Relaxed surfaces of NdSrAlGeO6 (P4/n)

Miller indices refer to the conventional cell with roughly a = 5.3 Å, c = 7.6 Å. A slab's termination, or an adsorbate's site, needn't be the most stable one. Unless it was free, the lattice is the bulk crystal's, which may come from another functional.

A (001) slab (4 Al, 4 Ge, 4 Nd, 24 O and 4 Sr atoms), relaxed in r2SCAN with the first 20 atoms held:
40
Lattice="5.337 0 0 0 5.337 0 0 0 28.85" pbc="T T F"
O 1.334 1.334 11.567
Nd 4.003 1.334 11.57
Nd 1.334 4.003 11.57
O 4.003 4.003 11.574
O 5.215 0.113 13.386
O 2.791 2.555 13.386
O 0.113 2.791 13.386
O 2.555 5.215 13.386
Al 1.334 1.334 13.492
Ge 4.003 4.003 13.489
O 1.334 1.334 15.381
Sr 4.003 1.334 15.37
Sr 1.334 4.003 15.37
O 4.003 4.003 15.358
Al 4.003 4.003 17.248
Ge 1.334 1.334 17.25
O 2.782 0.122 17.353
O 5.224 2.546 17.353
O 2.546 2.782 17.353
O 0.122 5.224 17.353
O 4.003 4.003 7.732
O 1.334 1.334 7.759
Sr 4.003 1.334 7.855
Sr 1.334 4.003 7.855
Ge 1.334 1.334 9.628
Al 4.003 4.003 9.594
O 2.793 0.133 9.749
O 5.213 2.535 9.749
O 2.535 2.793 9.749
O 0.133 5.213 9.749
O 4.003 4.003 19.146
O 1.334 1.334 19.165
Nd 4.003 1.334 19.217
Nd 1.334 4.003 19.217
O 5.281 0.037 20.984
Al 1.334 1.334 20.98
O 2.724 2.631 20.984
O 0.037 2.724 20.984
Ge 4.003 4.003 20.968
O 2.631 5.281 20.984

A (111) slab (8 Al, 8 Ge, 8 Nd, 48 O and 8 Sr atoms), relaxed in r2SCAN:
80
Lattice="7.5477 0 0 3.7739 8.4839 0 0 0 29.0428" pbc="T T F"
O 4.262 8.433 7.078
Sr 1.708 1.913 7.695
O 6.726 6.598 7.849
Ge 3.567 7.958 8.535
O 9.404 7.453 8.606
O 7.782 3.607 8.652
O 3.64 3.672 8.686
Al 7.661 7.691 8.752
O 3.541 0.9 9.193
Nd 5.826 5.037 9.161
O 7.596 0.878 9.625
Nd 9.488 5.058 9.56
O 4.086 6.658 9.669
Ge 3.794 2.571 10.158
Al 7.529 2.632 10.219
O 5.641 2.695 10.274
O 7.441 6.888 10.359
O 1.908 2.636 10.458
O 7.545 4.38 11.081
Sr 1.897 0.077 11.165
Sr 5.66 0.115 11.185
O 3.735 4.292 11.289
O 9.475 6.027 11.806
O 3.882 1.71 11.897
Ge 7.532 6.02 12.001
O 7.448 1.965 12.103
O 5.643 5.902 12.069
Al 3.791 5.972 12.102
O 3.771 7.762 12.652
Nd 1.904 3.423 12.804
Nd 5.627 3.453 12.762
O 7.557 7.64 12.929
O 1.881 1.041 13.587
O 7.675 4.988 13.591
Al 3.774 0.903 13.66
Ge 7.548 0.908 13.656
O 5.667 0.937 13.799
O 3.645 5.23 13.77
O 3.768 2.691 14.343
Sr 5.681 6.841 14.523
Sr 9.415 6.86 14.52
O 7.554 2.526 14.7
O 5.654 4.28 15.244
O 3.902 8.471 15.273
Ge 3.774 4.309 15.386
Al 7.547 4.314 15.382
O 3.647 0.229 15.452
O 1.892 4.176 15.455
O 7.539 6.061 16.114
Nd 1.87 1.793 16.239
Nd 5.695 1.764 16.281
O 3.777 5.939 16.391
O 3.874 3.251 16.94
Al 3.757 7.729 16.94
Ge 7.564 7.681 17.042
O 9.453 7.799 16.974
O 7.439 3.507 17.146
O 5.621 7.673 17.236
O 7.586 0.925 17.754
Sr 5.662 5.102 17.858
Sr 9.424 5.139 17.878
O 3.777 0.837 17.961
O 1.866 2.581 18.585
O 7.655 6.813 18.684
O 5.68 2.522 18.769
Al 3.793 2.585 18.824
Ge 7.528 2.646 18.884
O 3.726 4.339 19.418
O 3.462 7.043 19.374
Nd 1.834 0.159 19.483
O 7.78 4.317 19.85
Nd 5.496 0.18 19.881
Al 7.434 6.01 20.291
O 7.681 1.545 20.356
O 3.539 1.61 20.391
O 5.691 6.247 20.436
Ge 3.98 5.743 20.508
O 8.369 7.103 21.194
Sr 2.066 3.304 21.348
O 3.286 5.268 21.965

A (100) slab (4 Al, 4 Ge, 4 Nd, 24 O and 4 Sr atoms), relaxed in r2SCAN:
40
Lattice="5.337 0 0 0 7.5983 0 0 0 25.9675" pbc="T T F"
O 2.496 1.766 7.877
O 0.249 5.847 7.957
Sr 1.322 3.813 8.674
O 3.994 3.799 8.886
Nd 1.339 7.557 8.94
Ge 3.795 1.937 9.067
Al 4.217 5.667 9.083
O 3.935 7.574 9.125
O 0.136 1.879 9.924
O 2.497 5.671 10.043
O 2.824 1.906 10.592
O 5.157 5.719 10.621
O 1.341 7.597 11.519
Al 1.309 1.935 11.631
Ge 1.355 5.658 11.622
Nd 3.989 7.597 11.647
O 1.31 3.802 11.718
Sr 3.994 3.803 11.667
O 5.159 1.762 12.764
O 2.826 5.823 12.776
O 2.511 1.775 13.192
O 0.178 5.836 13.203
O 4.027 3.796 14.25
Nd 1.348 0.001 14.32
Ge 3.982 1.941 14.345
Sr 1.343 3.796 14.301
Al 4.028 5.663 14.337
O 3.996 0.001 14.449
O 0.18 1.88 15.347
O 2.513 5.693 15.376
O 2.84 1.927 15.925
O 5.201 5.719 16.043
O 1.402 0.025 16.842
Al 1.12 1.931 16.885
Ge 1.542 5.662 16.9
Nd 3.998 0.041 17.028
O 1.343 3.799 17.082
Sr 4.015 3.786 17.293
O 5.088 1.752 18.011
O 2.841 5.832 18.091

A (102) slab (8 Al, 8 Ge, 8 Nd, 48 O and 8 Sr atoms), relaxed in r2SCAN:
80
Lattice="5.337 0 0 0 13.1023 0 0 0 27.8956" pbc="T T F"
O 3.783 11.868 7.427
O 4.184 5.488 7.469
Sr 3.975 0.995 8.335
Nd 4.238 7.48 8.472
O 1.253 1.058 8.587
Al 4.001 4.381 8.736
O 1.262 7.344 8.713
Ge 4.06 10.818 8.715
O 0.174 9.855 8.956
O 2.552 3.517 9.232
O 2.865 9.611 9.22
O 5.235 3.346 9.459
Ge 1.349 2.195 9.955
O 3.979 5.644 10.035
Al 1.369 8.721 9.969
Sr 1.389 12.097 10.001
O 4.102 11.986 10.118
Nd 1.383 5.54 10.17
O 2.857 1.255 10.72
O 5.193 7.784 10.811
O 0.137 1.113 11.039
O 2.55 7.603 10.992
O 1.292 9.969 11.532
Al 4.025 0.054 11.609
O 1.429 3.243 11.633
Nd 4.008 3.232 11.682
Ge 4 6.646 11.682
Sr 3.997 9.838 11.672
O 0.088 5.492 12.208
O 2.782 5.351 12.334
O 2.547 12.212 12.355
O 5.23 12.088 12.622
Nd 1.352 1.156 13.148
Ge 1.335 10.978 13.104
O 3.89 1.21 13.156
Al 1.346 4.425 13.172
Sr 1.322 7.74 13.172
O 4.031 7.621 13.26
O 5.248 3.352 13.839
O 2.749 9.966 13.874
O 2.588 3.253 14.021
O 0.089 9.867 14.056
O 1.306 5.598 14.636
Sr 4.015 5.479 14.724
Al 3.991 8.794 14.724
O 1.447 12.009 14.739
Nd 3.985 12.064 14.748
Ge 4.002 2.241 14.791
O 0.107 1.132 15.274
O 2.79 1.007 15.541
O 2.555 7.869 15.561
O 5.249 7.728 15.688
Sr 1.34 3.382 16.224
Ge 1.338 6.574 16.214
Nd 1.329 9.987 16.214
Al 1.312 0.063 16.287
O 3.908 9.976 16.262
O 4.045 3.251 16.364
O 2.787 5.616 16.904
O 5.2 12.106 16.856
O 0.144 5.436 17.085
O 2.48 11.964 17.176
Nd 3.954 7.679 17.726
O 1.235 1.234 17.778
Sr 3.948 1.122 17.894
Al 3.968 4.498 17.927
O 1.358 7.575 17.861
Ge 3.988 11.024 17.94
O 0.102 9.874 18.436
O 2.473 3.608 18.675
O 2.785 9.702 18.663
O 5.163 3.364 18.94
Ge 1.277 2.402 19.18
O 4.075 5.875 19.182
Al 1.336 8.838 19.16
O 4.084 12.161 19.309
Nd 1.099 5.739 19.423
Sr 1.362 12.225 19.56
O 1.153 7.731 20.426
O 1.554 1.351 20.469
